Relaxed crystal structures

RbTaO3 (C2/m), relaxed in PBE:
{"group": "C2/m", "cell": {"a": 9.707, "b": 8.58, "c": 8.272, "beta": 94.67}, "sites": [["Rb", "4g", 0, 0.2354, 0], ["Rb", "4i", 0.3362, 0, 0.2621], ["Ta", "4h", 0, 0.1893, 0.5], ["Ta", "4i", 0.2594, 0, 0.6951], ["O", "4i", 0.1224, 0, 0.4476], ["O", "4i", 0.329, 0, 0.9071], ["O", "8j", 0.1139, 0.3399, 0.3982], ["O", "8j", 0.1188, 0.167, 0.71]]}

RbTaF6 (R-3m), relaxed in PBE:
{"group": "R-3m", "cell": {"a": 7.964, "c": 8.18}, "sites": [["Rb", "3a", 0, 0, 0], ["Ta", "3b", 0, 0, 0.5], ["F", "18h", 0.1128, 0.8872, 0.6381]]}

Rb2TaF7 (P-4m2), relaxed in PBE:
{"group": "P-4m2", "cell": {"a": 6.122, "c": 10.574}, "sites": [["Rb", "1a", 0, 0, 0], ["Rb", "1b", 0.5, 0.5, 0], ["Rb", "2g", 0, 0.5, 0.6442], ["Ta", "2g", 0, 0.5, 0.2442], ["F", "2g", 0, 0.5, 0.0522], ["F", "4k", 0.1945, 0.5, 0.3918], ["F", "8l", 0.2097, 0.2647, 0.2035]]}

RbTaB2O6 (Pmn21), relaxed in PBE:
{"group": "Pmn2_1", "cell": {"a": 7.571, "b": 3.949, "c": 9.77}, "sites": [["Rb", "2a", 0, 0.465, 0.615], ["Ta", "2a", 0, 0.1177, 0.0068], ["B", "4b", 0.1645, -0.0104, 0.2945], ["O", "2a", 0, 0.5893, 1.0068], ["O", "2a", 0, -0.0315, 0.3615], ["O", "4b", 0.1803, 0.0787, 0.1605], ["O", "4b", 0.3095, -0.0898, 0.3704]]}

RbTaF6 (F-43m), relaxed in PBE:
{"group": "F-43m", "cell": {"a": 9.108}, "sites": [["Rb", "4c", 0.25, 0.25, 0.25], ["Ta", "4a", 0, 0, 0], ["F", "24f", 0.211, 0, 0]]}

RbTaF6 (P312), relaxed in PBE:
{"group": "P312", "cell": {"a": 6.117, "c": 5.768}, "sites": [["Rb", "1d", "1/3", "2/3", 0.5], ["Ta", "1a", 0, 0, 0], ["F", "6l", 0.2509, -0.0096, 0.1939]]}

RbTaF6 (P6322), relaxed in PBE:
{"group": "P6_322", "cell": {"a": 6.098, "c": 11.606}, "sites": [["Rb", "2a", 0, 0, 0], ["Ta", "2c", "1/3", "2/3", 0.25], ["F", "12i", 0.5947, 0.6768, 0.3465]]}
